Relaxed point defects in PtSe2 (R-3m)

Each is one defect in a periodic cell, named by the atoms that it adds and removes. Nearby atoms may have rearranged, and its site needn't be the most stable one. Unless it was free, the lattice is the bulk crystal's, which may come from another functional.

One Se vacancy (Pt25Se49), relaxed in r2SCAN+rVV10:
74
Lattice="-9.2288 -5.3283 5.7586 0 10.6565 5.7586 -9.2288 5.3283 -5.7586" pbc="T T T"
Se -14.757 2.137 -1.324
Se -3.701 2.137 -1.324
Se -11.047 2.187 -1.319
Se -7.411 2.187 -1.319
Se -12.858 5.324 -1.319
Se -5.599 5.324 -1.319
Se -11.04 8.474 -1.319
Se -7.417 8.474 -1.319
Se -9.229 11.712 -1.324
Pt -14.763 0.003 -0.004
Pt -11.062 0.027 -0.003
Pt -7.396 0.027 -0.003
Pt -3.695 0.003 -0.004
Pt -12.908 3.204 0.009
Pt -5.549 3.204 0.009
Pt -1.85 3.199 -0.004
Pt -9.229 3.251 0.037
Pt -14.736 6.391 -0.003
Pt -11.027 6.367 0.037
Pt -7.43 6.367 0.037
Pt -3.722 6.391 -0.003
Pt -12.903 9.566 -0.003
Pt -9.229 9.577 0.009
Pt -5.555 9.566 -0.003
Pt -7.384 12.784 -0.004
Se -16.617 1.063 1.315
Se -12.918 1.071 1.324
Se -9.229 1.077 1.32
Se -5.54 1.071 1.324
Se -1.841 1.063 1.315
Se -14.76 4.262 1.324
Se -11.055 4.274 1.333
Se -7.403 4.274 1.333
Se -3.698 4.262 1.324
Se -9.229 7.436 1.333
Se -12.91 7.454 1.32
Se -5.547 7.454 1.32
Se -11.071 10.651 1.324
Se -7.387 10.651 1.324
Se -9.229 13.859 1.315
Se -9.229 -3.189 4.427
Se -11.088 0.005 4.438
Se -7.37 0.005 4.438
Se -12.932 3.19 4.427
Se -9.229 3.196 4.432
Se -5.526 3.19 4.427
Se -14.769 6.38 4.438
Se -11.075 6.394 4.432
Se -7.383 6.394 4.432
Se -3.689 6.38 4.438
Se -16.605 9.587 4.427
Se -12.91 9.6 4.438
Se -9.229 9.604 4.427
Se -5.548 9.6 4.438
Se -1.853 9.587 4.427
Pt -7.379 -2.13 5.755
Pt -9.229 1.065 5.753
Pt -11.081 4.259 5.751
Pt -7.377 4.259 5.751
Pt -12.921 7.46 5.753
Pt -9.229 7.467 5.751
Pt -5.536 7.46 5.753
Pt -1.845 7.455 5.755
Se -9.229 -1.069 7.079
Se -11.083 2.126 7.071
Se -7.374 2.126 7.071
Se -12.929 5.323 7.071
Se -9.229 5.328 7.071
Se -5.528 5.323 7.071
Se -14.769 8.527 7.079
Se -11.075 8.535 7.071
Se -7.383 8.535 7.071
Se -3.689 8.527 7.079
Pt -9.229 5.328 11.5
